Relaxed structures from a DFT study of S on Mo's site at the top of the slip by 1/2[1-11] on (110) in Mo (Im-3m)

They can include metastable forms and reference structures, such as a clean host or a free molecule. Learned potentials proposed many of the starting structures, and made any amorphous part.

A guest at one site (Mo119S), relaxed in r2SCAN with the slip held:
120
Lattice="7.2765 -5.1453 0 1.8191 10.2905 0 0.4548 -1.2863 22.4573" pbc="T T T"
Mo 5.456 -3.859 1.03
Mo 1.82 -1.286 1.031
Mo 4.549 -1.287 1.032
Mo 7.276 -1.287 1.03
Mo 0.91 1.287 1.032
Mo 3.638 1.286 1.03
Mo 6.367 1.287 1.031
Mo 2.729 3.859 1.031
Mo 5.457 3.858 1.03
Mo 8.188 3.86 1.032
Mo 1.819 6.432 1.027
Mo 4.548 6.431 1.033
Mo 7.277 -5.144 3.262
Mo 3.64 -2.571 3.268
Mo 6.368 -2.573 3.262
Mo 2.728 0 3.262
Mo 5.457 0 3.267
Mo 8.187 -0.002 3.264
Mo 1.818 2.572 3.262
Mo 4.545 2.573 3.264
Mo 7.277 2.573 3.259
Mo 3.636 5.146 3.26
Mo 6.37 5.143 3.264
Mo 2.727 7.719 3.265
Mo 5.461 -3.868 5.498
Mo 1.814 -1.285 5.493
Mo 4.549 -1.287 5.502
Mo 7.279 -1.289 5.494
Mo 0.909 1.287 5.506
Mo 3.635 1.295 5.496
Mo 6.369 1.29 5.49
Mo 2.729 3.859 5.493
Mo 5.457 3.859 5.498
Mo 8.186 3.86 5.495
Mo 1.819 6.431 5.495
Mo 4.547 6.428 5.491
Mo 3.636 -2.583 7.717
Mo 6.337 -2.55 7.699
Mo 2.761 -0.024 7.694
Mo 5.461 0.009 7.718
Mo 8.182 0 7.717
Mo 4.544 2.573 7.724
Mo 7.281 2.577 7.709
Mo 3.63 5.142 7.708
Mo 6.369 5.146 7.725
Mo 2.732 7.721 7.718
Mo 7.307 -5.134 7.773
Mo 1.789 2.56 7.769
S 0.922 1.292 9.805
Mo 5.506 -3.863 9.928
Mo 1.8 -1.284 9.919
Mo 4.549 -1.29 9.926
Mo 7.297 -1.295 9.919
Mo 3.59 1.282 9.921
Mo 6.366 1.263 9.928
Mo 8.139 3.776 9.946
Mo 2.774 3.945 9.943
Mo 5.451 3.863 9.943
Mo 1.815 6.431 9.949
Mo 4.545 6.461 9.932
Mo 6.866 -3.803 12.252
Mo 3.175 -1.297 12.337
Mo 5.917 -1.269 12.336
Mo 2.224 1.236 12.253
Mo 4.982 1.298 12.331
Mo 5.935 6.417 12.334
Mo 7.717 1.286 12.358
Mo 1.393 3.921 12.38
Mo 4.097 3.851 12.374
Mo 6.82 3.858 12.373
Mo 3.202 6.429 12.359
Mo 2.244 8.944 12.381
Mo 5.018 -2.583 14.542
Mo 7.73 -2.578 14.545
Mo 1.366 0.007 14.546
Mo 4.076 0.009 14.541
Mo 7.745 5.149 14.55
Mo 6.809 0.004 14.572
Mo 3.171 2.569 14.551
Mo 5.911 2.571 14.578
Mo 8.645 2.569 14.577
Mo 2.271 5.149 14.577
Mo 5.003 5.146 14.577
Mo 4.105 7.714 14.571
Mo 6.825 -3.858 16.782
Mo 3.188 -1.287 16.781
Mo 5.906 -1.286 16.78
Mo 2.27 1.287 16.781
Mo 4.995 1.291 16.789
Mo 7.729 1.285 16.797
Mo 1.364 3.856 16.787
Mo 4.093 3.859 16.796
Mo 6.824 3.859 16.795
Mo 3.185 6.432 16.798
Mo 5.919 6.427 16.79
Mo 2.274 9.007 16.787
Mo 5.004 -2.572 19.021
Mo 7.728 -2.573 19.019
Mo 1.367 -0.001 19.021
Mo 4.093 -0.001 19.02
Mo 6.823 -0.001 19.02
Mo 3.182 2.573 19.023
Mo 5.91 2.572 19.024
Mo 8.641 2.572 19.025
Mo 2.273 5.146 19.026
Mo 5.004 5.147 19.025
Mo 7.732 5.146 19.023
Mo 4.093 7.719 19.019
Mo 6.823 -3.858 21.253
Mo 3.184 -1.287 21.254
Mo 5.911 -1.286 21.253
Mo 2.273 1.286 21.253
Mo 5.003 1.286 21.253
Mo 7.73 1.288 21.254
Mo 1.363 3.858 21.254
Mo 4.093 3.858 21.255
Mo 6.822 3.859 21.256
Mo 3.185 6.432 21.255
Mo 5.912 6.433 21.253
Mo 2.275 9.005 21.254

A guest at one site (Mo119S), relaxed in r2SCAN with the slip held:
120
Lattice="7.2765 -5.1453 0 1.8191 10.2905 0 0.4548 -1.2863 22.4573" pbc="T T T"
Mo 5.455 -3.859 1.025
Mo 1.821 -1.287 1.023
Mo 4.547 -1.288 1.026
Mo 7.283 -1.29 1.03
Mo 0.909 1.285 1.029
Mo 3.633 1.29 1.031
Mo 6.365 1.284 1.022
Mo 2.731 3.861 1.021
Mo 5.463 3.854 1.03
Mo 8.187 3.86 1.029
Mo 1.813 6.436 1.032
Mo 4.548 6.433 1.026
Mo 6.36 -2.569 3.25
Mo 2.736 -0.003 3.248
Mo 6.36 5.148 3.249
Mo 2.735 7.713 3.249
Mo 7.277 -5.146 3.252
Mo 3.638 -2.572 3.271
Mo 5.463 0.006 3.251
Mo 8.185 0 3.255
Mo 1.812 2.564 3.274
Mo 4.547 2.573 3.258
Mo 7.283 2.582 3.273
Mo 3.634 5.139 3.251
Mo 5.464 -3.86 5.47
Mo 1.813 -1.286 5.468
Mo 4.547 -1.286 5.491
Mo 7.272 -1.288 5.486
Mo 0.917 1.296 5.459
Mo 3.634 1.277 5.488
Mo 6.353 1.269 5.475
Mo 8.18 3.85 5.461
Mo 2.743 3.876 5.475
Mo 5.46 3.867 5.487
Mo 1.823 6.434 5.486
Mo 4.548 6.431 5.493
Mo 3.637 -2.572 7.706
Mo 6.38 -2.605 7.7
Mo 2.688 0.007 7.705
Mo 5.451 -0.008 7.703
Mo 8.186 0.001 7.701
Mo 7.248 2.529 7.674
Mo 1.844 2.619 7.674
Mo 4.545 2.574 7.701
Mo 6.404 5.136 7.706
Mo 3.645 5.152 7.705
Mo 2.712 7.754 7.701
S 7.291 -5.152 8.027
Mo 4.564 -1.297 9.918
Mo 7.274 -1.309 9.906
Mo 0.88 1.317 9.905
Mo 3.622 1.307 9.905
Mo 6.369 1.299 9.933
Mo 2.729 3.848 9.939
Mo 5.474 3.83 9.906
Mo 8.221 3.839 9.909
Mo 4.531 6.441 9.92
Mo 1.818 6.453 9.904
Mo 5.373 -3.852 9.97
Mo 1.9 -1.296 9.973
Mo 6.858 -3.865 12.343
Mo 5.912 -1.275 12.339
Mo 2.287 1.262 12.335
Mo 5.008 1.271 12.344
Mo 4.089 3.878 12.347
Mo 6.81 3.883 12.336
Mo 3.182 6.422 12.336
Mo 3.159 -1.281 12.355
Mo 7.732 1.279 12.356
Mo 1.362 3.863 12.357
Mo 5.939 6.429 12.356
Mo 2.235 9.004 12.351
Mo 5.006 -2.572 14.571
Mo 7.733 -2.573 14.565
Mo 1.367 -0.003 14.567
Mo 4.097 -0.001 14.575
Mo 6.822 0.002 14.573
Mo 3.186 2.568 14.567
Mo 5.909 2.577 14.569
Mo 8.641 2.573 14.565
Mo 2.274 5.144 14.575
Mo 4.996 5.145 14.573
Mo 7.729 5.148 14.57
Mo 4.092 7.717 14.574
Mo 6.822 -3.859 16.791
Mo 3.184 -1.287 16.792
Mo 5.914 -1.288 16.796
Mo 2.274 1.287 16.794
Mo 5.003 1.287 16.794
Mo 7.73 1.286 16.793
Mo 1.365 3.857 16.791
Mo 4.094 3.858 16.795
Mo 6.822 3.858 16.79
Mo 3.182 6.434 16.793
Mo 5.91 6.433 16.795
Mo 2.273 9.005 16.794
Mo 5.003 -2.572 19.023
Mo 7.731 -2.572 19.027
Mo 1.365 -0.001 19.023
Mo 4.095 0 19.026
Mo 6.823 0 19.02
Mo 3.183 2.572 19.022
Mo 5.911 2.573 19.027
Mo 8.638 2.573 19.025
Mo 2.275 5.144 19.025
Mo 5.003 5.145 19.022
Mo 7.731 5.145 19.024
Mo 4.092 7.718 19.026
Mo 5.003 1.286 21.249
Mo 1.364 3.859 21.249
Mo 6.823 -3.859 21.253
Mo 3.183 -1.286 21.253
Mo 5.913 -1.285 21.258
Mo 2.274 1.286 21.253
Mo 7.732 1.286 21.252
Mo 4.093 3.859 21.259
Mo 6.822 3.859 21.254
Mo 3.183 6.431 21.252
Mo 5.913 6.431 21.255
Mo 2.273 9.005 21.255

A guest at one site (Mo119S), relaxed in r2SCAN with the slip held:
120
Lattice="7.2765 -5.1453 0 1.8191 10.2905 0 0.4548 -1.2863 22.4573" pbc="T T T"
S 0.888 1.326 0.878
Mo 5.477 -3.861 1.026
Mo 1.817 -1.278 1.023
Mo 4.55 -1.29 1.031
Mo 7.282 -1.309 1.026
Mo 3.623 1.283 1.022
Mo 6.363 1.282 1.026
Mo 8.168 3.821 1.036
Mo 2.757 3.889 1.035
Mo 5.46 3.856 1.027
Mo 1.818 6.426 1.027
Mo 4.551 6.436 1.027
Mo 3.636 -2.576 3.249
Mo 5.461 0.003 3.246
Mo 8.182 -0.004 3.245
Mo 1.819 2.574 3.247
Mo 4.545 2.568 3.246
Mo 6.37 5.15 3.245
Mo 2.733 7.722 3.245
Mo 7.274 -5.146 3.252
Mo 6.363 -2.571 3.271
Mo 2.73 -0.003 3.261
Mo 7.27 2.562 3.256
Mo 3.646 5.156 3.256
Mo 5.453 -3.858 5.485
Mo 1.82 -1.289 5.482
Mo 4.547 -1.286 5.463
Mo 7.275 -1.282 5.484
Mo 0.91 1.286 5.475
Mo 3.641 1.285 5.482
Mo 6.373 1.294 5.48
Mo 2.721 3.85 5.463
Mo 5.457 3.858 5.475
Mo 8.194 3.868 5.462
Mo 1.82 6.432 5.476
Mo 4.543 6.423 5.479
Mo 7.278 -5.145 7.7
Mo 3.638 -2.57 7.699
Mo 6.366 -2.573 7.702
Mo 2.729 0 7.702
Mo 5.457 -0.002 7.699
Mo 8.19 -0.004 7.695
Mo 1.818 2.572 7.7
Mo 4.543 2.577 7.695
Mo 7.275 2.571 7.707
Mo 3.64 5.147 7.708
Mo 6.373 5.142 7.696
Mo 2.725 7.72 7.697
Mo 5.458 -3.857 9.92
Mo 1.819 -1.286 9.924
Mo 4.547 -1.288 9.919
Mo 7.279 -1.28 9.924
Mo 0.909 1.284 9.921
Mo 3.64 1.288 9.923
Mo 6.365 1.289 9.914
Mo 2.727 3.854 9.925
Mo 5.459 3.861 9.934
Mo 8.186 3.856 9.925
Mo 1.818 6.435 9.932
Mo 4.549 6.425 9.916
Mo 5.908 6.429 12.349
Mo 6.821 -3.859 12.355
Mo 3.184 -1.286 12.356
Mo 5.913 -1.29 12.352
Mo 2.273 1.288 12.356
Mo 5.006 1.288 12.353
Mo 7.734 1.283 12.356
Mo 1.365 3.857 12.361
Mo 4.092 3.859 12.357
Mo 6.822 3.86 12.364
Mo 3.183 6.436 12.362
Mo 2.273 9.006 12.356
Mo 5.004 -2.572 14.581
Mo 7.731 -2.572 14.579
Mo 1.363 0 14.58
Mo 4.094 0 14.577
Mo 6.821 0.001 14.579
Mo 3.185 2.571 14.58
Mo 5.912 2.572 14.575
Mo 8.64 2.572 14.583
Mo 2.275 5.146 14.576
Mo 5.002 5.147 14.582
Mo 7.73 5.146 14.579
Mo 4.093 7.717 14.578
Mo 6.822 -3.86 16.803
Mo 3.184 -1.286 16.801
Mo 5.911 -1.287 16.805
Mo 2.274 1.286 16.801
Mo 5.002 1.287 16.805
Mo 7.731 1.285 16.798
Mo 1.365 3.856 16.805
Mo 4.093 3.86 16.799
Mo 6.823 3.858 16.805
Mo 3.183 6.434 16.807
Mo 5.913 6.434 16.805
Mo 2.275 9.005 16.803
Mo 5.003 -2.572 19.044
Mo 7.733 -2.57 19.031
Mo 1.365 -0.001 19.038
Mo 4.093 0.003 19.03
Mo 6.827 0.006 19.034
Mo 3.181 2.57 19.034
Mo 5.912 2.572 19.035
Mo 8.644 2.576 19.039
Mo 2.273 5.145 19.036
Mo 4.999 5.139 19.035
Mo 7.731 5.143 19.03
Mo 4.09 7.715 19.031
Mo 6.799 -3.845 21.24
Mo 3.206 -1.303 21.245
Mo 5.917 -1.279 21.259
Mo 2.266 1.279 21.271
Mo 4.999 1.284 21.264
Mo 7.729 1.285 21.254
Mo 1.363 3.856 21.266
Mo 4.095 3.861 21.254
Mo 6.825 3.861 21.266
Mo 3.186 6.436 21.266
Mo 5.907 6.424 21.258
Mo 2.281 9.014 21.273

A guest at one site (Mo119S), relaxed in r2SCAN with the slip held:
120
Lattice="7.2765 -5.1453 0 1.8191 10.2905 0 0.4548 -1.2863 22.4573" pbc="T T T"
Mo 5.456 -3.859 1.033
Mo 1.82 -1.285 1.034
Mo 4.548 -1.287 1.035
Mo 7.275 -1.287 1.033
Mo 0.91 1.287 1.035
Mo 3.639 1.286 1.033
Mo 6.367 1.287 1.034
Mo 2.728 3.859 1.034
Mo 5.457 3.859 1.033
Mo 8.187 3.86 1.035
Mo 1.819 6.432 1.03
Mo 4.548 6.431 1.036
Mo 7.277 -5.144 3.266
Mo 3.64 -2.571 3.271
Mo 6.368 -2.573 3.265
Mo 2.728 0 3.266
Mo 5.457 0 3.271
Mo 8.187 -0.002 3.267
Mo 1.818 2.572 3.265
Mo 4.545 2.573 3.267
Mo 7.276 2.573 3.262
Mo 3.637 5.146 3.263
Mo 6.37 5.143 3.267
Mo 2.727 7.718 3.268
Mo 5.461 -3.868 5.502
Mo 1.815 -1.286 5.495
Mo 4.549 -1.287 5.505
Mo 7.28 -1.289 5.498
Mo 0.909 1.287 5.51
Mo 3.635 1.295 5.499
Mo 6.368 1.291 5.493
Mo 2.729 3.859 5.498
Mo 5.457 3.859 5.501
Mo 8.186 3.86 5.498
Mo 1.819 6.432 5.498
Mo 4.547 6.428 5.495
Mo 3.637 -2.584 7.722
Mo 6.339 -2.547 7.704
Mo 2.763 -0.023 7.695
Mo 5.461 0.01 7.719
Mo 8.184 0.001 7.72
Mo 4.544 2.573 7.729
Mo 7.281 2.577 7.712
Mo 3.63 5.142 7.712
Mo 6.37 5.146 7.727
Mo 2.734 7.721 7.723
Mo 7.304 -5.138 7.768
Mo 1.785 2.557 7.781
S 0.939 1.237 9.809
Mo 5.513 -3.865 9.928
Mo 1.795 -1.261 9.921
Mo 4.544 -1.289 9.93
Mo 7.291 -1.266 9.922
Mo 3.593 1.279 9.927
Mo 6.369 1.258 9.93
Mo 8.129 3.779 9.949
Mo 2.762 3.948 9.948
Mo 5.446 3.87 9.946
Mo 4.55 6.452 9.936
Mo 1.822 6.439 9.952
Mo 6.866 -3.803 12.25
Mo 3.178 -1.302 12.341
Mo 5.921 -1.274 12.338
Mo 2.224 1.239 12.261
Mo 4.979 1.301 12.335
Mo 5.932 6.423 12.335
Mo 7.714 1.288 12.36
Mo 1.395 3.917 12.386
Mo 4.099 3.852 12.376
Mo 6.821 3.856 12.377
Mo 3.198 6.431 12.364
Mo 2.247 8.943 12.382
Mo 5.019 -2.583 14.544
Mo 7.73 -2.578 14.55
Mo 1.366 0.007 14.548
Mo 4.077 0.008 14.544
Mo 6.809 0.004 14.576
Mo 3.172 2.569 14.556
Mo 5.911 2.572 14.581
Mo 8.644 2.569 14.58
Mo 2.271 5.149 14.58
Mo 5.003 5.147 14.58
Mo 7.745 5.149 14.552
Mo 4.104 7.714 14.574
Mo 6.825 -3.858 16.785
Mo 3.189 -1.287 16.783
Mo 5.906 -1.285 16.783
Mo 2.27 1.286 16.784
Mo 4.995 1.291 16.793
Mo 7.729 1.285 16.8
Mo 1.364 3.855 16.79
Mo 4.093 3.86 16.799
Mo 6.824 3.859 16.798
Mo 3.185 6.432 16.801
Mo 5.919 6.427 16.792
Mo 2.274 9.007 16.79
Mo 5.004 -2.573 19.025
Mo 7.729 -2.573 19.022
Mo 1.367 -0.001 19.024
Mo 4.093 -0.001 19.024
Mo 6.823 -0.002 19.023
Mo 3.182 2.573 19.026
Mo 5.91 2.572 19.027
Mo 8.641 2.573 19.028
Mo 2.273 5.146 19.03
Mo 5.004 5.147 19.028
Mo 7.732 5.146 19.026
Mo 4.093 7.719 19.022
Mo 6.823 -3.859 21.257
Mo 3.184 -1.287 21.257
Mo 5.912 -1.287 21.256
Mo 2.273 1.286 21.256
Mo 5.003 1.286 21.257
Mo 7.73 1.288 21.258
Mo 1.364 3.858 21.258
Mo 4.093 3.858 21.258
Mo 6.822 3.858 21.259
Mo 3.185 6.432 21.259
Mo 5.912 6.433 21.256
Mo 2.275 9.005 21.257

A guest at one site (Mo119S), relaxed in r2SCAN with the slip held:
120
Lattice="7.2765 -5.1453 0 1.8191 10.2905 0 0.4548 -1.2863 22.4573" pbc="T T T"
Mo 5.455 -3.859 1.025
Mo 1.821 -1.287 1.024
Mo 4.547 -1.288 1.026
Mo 7.283 -1.29 1.031
Mo 0.908 1.285 1.03
Mo 3.633 1.29 1.031
Mo 6.365 1.285 1.023
Mo 2.731 3.861 1.021
Mo 5.463 3.855 1.031
Mo 8.187 3.861 1.03
Mo 1.813 6.436 1.032
Mo 4.548 6.433 1.027
Mo 2.736 -0.003 3.247
Mo 2.735 7.713 3.249
Mo 7.277 -5.146 3.253
Mo 3.639 -2.573 3.272
Mo 6.36 -2.569 3.251
Mo 5.462 0.007 3.252
Mo 8.185 0 3.256
Mo 1.813 2.564 3.274
Mo 4.548 2.573 3.259
Mo 7.283 2.582 3.274
Mo 3.634 5.139 3.252
Mo 6.361 5.149 3.251
Mo 5.465 -3.859 5.477
Mo 1.815 -1.286 5.463
Mo 4.546 -1.286 5.49
Mo 7.272 -1.288 5.485
Mo 0.917 1.296 5.459
Mo 3.634 1.278 5.489
Mo 6.353 1.269 5.476
Mo 8.181 3.849 5.463
Mo 2.742 3.876 5.475
Mo 5.46 3.867 5.487
Mo 1.823 6.434 5.487
Mo 4.547 6.431 5.495
Mo 3.633 -2.567 7.706
Mo 6.374 -2.592 7.701
Mo 2.687 0.008 7.704
Mo 5.453 -0.008 7.703
Mo 8.188 0.005 7.702
Mo 7.244 2.534 7.675
Mo 1.839 2.623 7.674
Mo 4.542 2.577 7.702
Mo 6.403 5.138 7.709
Mo 3.647 5.15 7.706
Mo 2.709 7.762 7.702
S 7.313 -5.198 8.026
Mo 4.563 -1.295 9.923
Mo 7.274 -1.31 9.909
Mo 0.877 1.312 9.896
Mo 3.622 1.31 9.901
Mo 6.369 1.298 9.932
Mo 2.729 3.847 9.943
Mo 5.476 3.832 9.911
Mo 8.218 3.836 9.917
Mo 1.819 6.45 9.903
Mo 4.531 6.44 9.917
Mo 5.376 -3.847 9.962
Mo 1.901 -1.291 9.982
Mo 6.859 -3.867 12.337
Mo 5.913 -1.276 12.343
Mo 2.287 1.263 12.329
Mo 5.007 1.27 12.343
Mo 6.809 3.883 12.341
Mo 3.182 6.423 12.335
Mo 3.16 -1.283 12.36
Mo 7.731 1.282 12.355
Mo 1.362 3.864 12.36
Mo 4.089 3.879 12.35
Mo 5.939 6.429 12.353
Mo 2.237 9.004 12.357
Mo 5.007 -2.573 14.572
Mo 7.734 -2.574 14.565
Mo 1.366 -0.002 14.567
Mo 4.096 0 14.575
Mo 6.821 0.003 14.574
Mo 3.186 2.568 14.567
Mo 5.908 2.577 14.57
Mo 8.641 2.573 14.566
Mo 2.273 5.144 14.576
Mo 4.995 5.146 14.574
Mo 7.728 5.149 14.571
Mo 4.093 7.716 14.575
Mo 6.823 -3.859 16.792
Mo 3.184 -1.286 16.792
Mo 5.914 -1.288 16.796
Mo 2.274 1.288 16.794
Mo 5.002 1.287 16.795
Mo 7.73 1.286 16.795
Mo 1.365 3.857 16.792
Mo 4.093 3.859 16.796
Mo 6.822 3.858 16.79
Mo 3.181 6.434 16.794
Mo 5.91 6.433 16.796
Mo 2.273 9.005 16.795
Mo 5.003 -2.572 19.024
Mo 7.731 -2.571 19.028
Mo 1.365 -0.001 19.024
Mo 4.095 0 19.026
Mo 6.823 0 19.021
Mo 3.183 2.572 19.023
Mo 5.911 2.573 19.027
Mo 8.638 2.573 19.026
Mo 2.275 5.143 19.026
Mo 5.003 5.144 19.023
Mo 7.732 5.145 19.025
Mo 4.092 7.718 19.027
Mo 5.003 1.286 21.249
Mo 1.364 3.859 21.249
Mo 6.822 -3.859 21.253
Mo 3.183 -1.286 21.254
Mo 5.913 -1.285 21.259
Mo 2.274 1.286 21.254
Mo 7.732 1.286 21.253
Mo 4.093 3.859 21.26
Mo 6.822 3.859 21.255
Mo 3.183 6.431 21.253
Mo 5.913 6.431 21.255
Mo 2.273 9.006 21.256

A guest at one site (Mo119S), relaxed in r2SCAN with the slip held:
120
Lattice="7.2765 -5.1453 0 1.8191 10.2905 0 0.4548 -1.2863 22.4573" pbc="T T T"
Mo 5.455 -3.863 1.031
Mo 1.817 -1.286 1.037
Mo 4.546 -1.285 1.048
Mo 7.278 -1.285 1.035
Mo 0.912 1.285 1.041
Mo 3.64 1.29 1.035
Mo 6.373 1.291 1.038
Mo 2.726 3.856 1.042
Mo 5.456 3.859 1.039
Mo 8.187 3.863 1.043
Mo 1.818 6.432 1.039
Mo 4.545 6.426 1.038
Mo 6.348 -2.558 3.239
Mo 7.28 -5.134 3.274
Mo 3.633 -2.58 3.262
Mo 2.751 -0.016 3.255
Mo 5.465 0.006 3.262
Mo 8.185 -0.003 3.273
Mo 1.811 2.562 3.276
Mo 4.546 2.569 3.269
Mo 7.274 2.573 3.26
Mo 3.639 5.146 3.26
Mo 6.368 5.149 3.271
Mo 2.731 7.723 3.27
S 0.821 1.341 5.348
Mo 5.481 -3.859 5.487
Mo 1.823 -1.28 5.486
Mo 4.557 -1.292 5.493
Mo 7.286 -1.314 5.491
Mo 3.644 1.283 5.484
Mo 6.365 1.283 5.488
Mo 8.175 3.82 5.499
Mo 2.765 3.879 5.499
Mo 5.467 3.859 5.493
Mo 1.823 6.422 5.489
Mo 4.547 6.438 5.489
Mo 7.271 -5.133 7.708
Mo 3.635 -2.577 7.705
Mo 6.366 -2.573 7.738
Mo 2.728 0.003 7.713
Mo 5.463 0.001 7.706
Mo 8.179 -0.005 7.7
Mo 1.821 2.566 7.71
Mo 4.551 2.563 7.705
Mo 7.273 2.562 7.716
Mo 3.642 5.154 7.716
Mo 6.366 5.155 7.701
Mo 2.736 7.721 7.701
Mo 1.824 -1.278 9.923
Mo 4.545 -1.284 9.899
Mo 7.273 -1.29 9.935
Mo 0.914 1.28 9.929
Mo 3.649 1.285 9.944
Mo 6.373 1.293 9.936
Mo 2.717 3.851 9.891
Mo 5.454 3.864 9.921
Mo 8.197 3.867 9.888
Mo 1.819 6.432 9.936
Mo 4.543 6.426 9.936
Mo 5.447 -3.863 9.954
Mo 4.092 3.849 12.341
Mo 1.366 3.868 12.344
Mo 6.831 3.864 12.341
Mo 2.275 8.999 12.34
Mo 6.822 -3.849 12.367
Mo 3.189 -1.283 12.354
Mo 5.901 -1.292 12.354
Mo 2.271 1.285 12.361
Mo 5.006 1.295 12.37
Mo 7.729 1.281 12.368
Mo 3.184 6.434 12.366
Mo 5.907 6.42 12.372
Mo 5.001 -2.571 14.583
Mo 7.73 -2.573 14.578
Mo 1.365 0 14.58
Mo 4.092 -0.001 14.58
Mo 6.824 -0.003 14.583
Mo 3.181 2.576 14.58
Mo 5.911 2.574 14.58
Mo 8.638 2.575 14.578
Mo 2.277 5.143 14.579
Mo 5.004 5.143 14.581
Mo 7.733 5.142 14.578
Mo 4.092 7.721 14.579
Mo 6.822 -3.858 16.803
Mo 3.183 -1.286 16.805
Mo 5.912 -1.286 16.802
Mo 2.273 1.287 16.803
Mo 5.004 1.288 16.804
Mo 7.733 1.287 16.802
Mo 1.365 3.859 16.805
Mo 4.092 3.858 16.802
Mo 6.822 3.859 16.806
Mo 3.184 6.432 16.804
Mo 5.911 6.43 16.802
Mo 2.274 9.005 16.803
Mo 5.004 -2.572 19.039
Mo 7.732 -2.572 19.035
Mo 1.363 0 19.036
Mo 4.093 -0.001 19.036
Mo 6.822 0.001 19.037
Mo 3.184 2.572 19.037
Mo 5.912 2.573 19.031
Mo 8.641 2.573 19.038
Mo 2.274 5.146 19.031
Mo 5.002 5.146 19.037
Mo 7.73 5.145 19.035
Mo 4.093 7.717 19.036
Mo 6.822 -3.86 21.265
Mo 3.183 -1.285 21.263
Mo 5.912 -1.289 21.268
Mo 2.273 1.287 21.265
Mo 5.001 1.286 21.269
Mo 7.73 1.285 21.26
Mo 1.366 3.857 21.267
Mo 4.093 3.86 21.261
Mo 6.824 3.858 21.267
Mo 3.182 6.433 21.269
Mo 5.912 6.434 21.268
Mo 2.275 9.004 21.266

A guest at one site (Mo119S), relaxed in r2SCAN with the slip held:
120
Lattice="7.2765 -5.1453 0 1.8191 10.2905 0 0.4548 -1.2863 22.4573" pbc="T T T"
Mo 5.454 -3.858 1.018
Mo 1.824 -1.289 1.008
Mo 4.55 -1.282 1.032
Mo 7.273 -1.291 1.033
Mo 0.91 1.286 1.027
Mo 3.634 1.282 1.033
Mo 6.358 1.277 1.022
Mo 2.736 3.869 1.022
Mo 5.461 3.863 1.033
Mo 8.188 3.858 1.028
Mo 1.822 6.436 1.034
Mo 4.544 6.429 1.032
Mo 3.635 -2.57 3.25
Mo 7.248 2.542 3.244
Mo 1.837 2.61 3.245
Mo 6.369 -2.586 3.256
Mo 2.705 0 3.252
Mo 5.454 -0.006 3.252
Mo 8.185 0.004 3.25
Mo 4.544 2.572 3.25
Mo 3.642 5.149 3.253
Mo 6.377 5.147 3.252
Mo 2.721 7.74 3.254
S 7.315 -5.168 3.392
Mo 5.438 -3.842 5.494
Mo 1.837 -1.301 5.5
Mo 4.553 -1.28 5.478
Mo 7.274 -1.29 5.471
Mo 0.904 1.277 5.465
Mo 3.635 1.282 5.471
Mo 6.365 1.284 5.481
Mo 2.731 3.86 5.482
Mo 5.462 3.862 5.472
Mo 8.193 3.868 5.464
Mo 1.82 6.435 5.47
Mo 4.541 6.426 5.478
Mo 7.275 -5.144 7.696
Mo 3.639 -2.574 7.687
Mo 6.371 -2.572 7.702
Mo 2.731 0.004 7.702
Mo 5.459 0.005 7.698
Mo 8.186 0.001 7.695
Mo 1.817 2.571 7.693
Mo 4.548 2.573 7.697
Mo 7.279 2.574 7.693
Mo 3.634 5.14 7.697
Mo 6.365 5.142 7.701
Mo 2.726 7.716 7.703
Mo 5.457 -3.857 9.921
Mo 1.821 -1.29 9.916
Mo 4.549 -1.29 9.914
Mo 7.277 -1.285 9.914
Mo 0.907 1.287 9.921
Mo 3.63 1.291 9.917
Mo 6.364 1.291 9.93
Mo 2.732 3.857 9.927
Mo 5.466 3.856 9.913
Mo 8.19 3.855 9.92
Mo 1.817 6.429 9.917
Mo 4.548 6.435 9.917
Mo 3.182 -1.29 12.346
Mo 6.816 3.861 12.347
Mo 3.181 6.43 12.348
Mo 6.824 -3.863 12.352
Mo 5.915 -1.285 12.35
Mo 2.282 1.284 12.353
Mo 5.009 1.277 12.355
Mo 7.735 1.29 12.36
Mo 1.363 3.855 12.354
Mo 4.089 3.865 12.353
Mo 5.911 6.434 12.351
Mo 2.271 9.014 12.352
Mo 5.003 -2.571 14.571
Mo 7.732 -2.572 14.577
Mo 1.366 -0.002 14.574
Mo 4.095 -0.001 14.576
Mo 6.823 -0.001 14.573
Mo 3.183 2.571 14.573
Mo 5.91 2.574 14.578
Mo 8.639 2.574 14.574
Mo 2.275 5.145 14.579
Mo 5.002 5.145 14.572
Mo 7.73 5.147 14.576
Mo 4.092 7.717 14.574
Mo 6.821 -3.86 16.798
Mo 3.184 -1.287 16.798
Mo 5.913 -1.286 16.803
Mo 2.274 1.286 16.799
Mo 5.003 1.286 16.793
Mo 7.731 1.288 16.799
Mo 1.365 3.857 16.793
Mo 4.093 3.86 16.803
Mo 6.821 3.859 16.797
Mo 3.182 6.431 16.797
Mo 5.912 6.432 16.801
Mo 2.274 9.005 16.8
Mo 5.002 -2.575 19.031
Mo 7.735 -2.575 19.035
Mo 1.363 -0.001 19.032
Mo 4.09 0.003 19.034
Mo 6.82 -0.001 19.025
Mo 3.184 2.574 19.025
Mo 5.916 2.57 19.035
Mo 8.642 2.574 19.033
Mo 2.27 5.149 19.035
Mo 5.003 5.146 19.031
Mo 7.731 5.145 19.029
Mo 4.094 7.718 19.029
Mo 6.818 -3.856 21.256
Mo 3.188 -1.287 21.252
Mo 5.918 -1.279 21.258
Mo 2.268 1.278 21.273
Mo 5.003 1.287 21.261
Mo 7.738 1.294 21.273
Mo 1.364 3.859 21.261
Mo 4.087 3.853 21.258
Mo 6.818 3.861 21.254
Mo 3.186 6.427 21.253
Mo 5.913 6.431 21.274
Mo 2.274 9.005 21.261
